Relaxed crystal structures

Mn5Fe (Cmmm), relaxed in r2SCAN:
{"group": "Cmmm", "cell": {"a": 3.213, "b": 12.061, "c": 4.183}, "sites": [["Mn", "2a", 0, 0, 0], ["Mn", "4i", 0, 0.3357, 0], ["Mn", "4j", 0, 0.1633, 0.5], ["Fe", "2c", 0.5, 0, 0.5]]}

Mn5Fe (P4/mmm), relaxed in r2SCAN:
{"group": "P4/mmm", "cell": {"a": 2.926, "c": 9.729}, "sites": [["Mn", "1a", 0, 0, 0], ["Mn", "2g", 0, 0, 0.3425], ["Mn", "2h", 0.5, 0.5, 0.182], ["Fe", "1d", 0.5, 0.5, 0.5]]}

MnFeAl (P4/nmm), relaxed in r2SCAN:
{"group": "P4/nmm", "origin": 2, "cell": {"a": 3.005, "c": 8.894}, "sites": [["Mn", "2c", 0.25, 0.25, 0.0848], ["Fe", "2c", 0.25, 0.25, 0.4309], ["Al", "2c", 0.25, 0.25, 0.7292]]}

MnFeAl (P-3m1), no spin, relaxed in r2SCAN:
{"group": "P-3m1", "cell": {"a": 3.999, "c": 4.814}, "sites": [["Mn", "1a", 0, 0, 0], ["Mn", "1b", 0, 0, 0.5], ["Al", "2d", "1/3", "2/3", 0.1656], ["Fe", "2d", "1/3", "2/3", 0.6555]]}

Mn4FeGa (Cmmm), relaxed in r2SCAN:
{"group": "Cmmm", "cell": {"a": 4.274, "b": 8.703, "c": 4.262}, "sites": [["Mn", "4i", 0, 0.3332, 0], ["Mn", "4j", 0, 0.1654, 0.5], ["Fe", "2a", 0, 0, 0], ["Ga", "2c", 0.5, 0, 0.5]]}
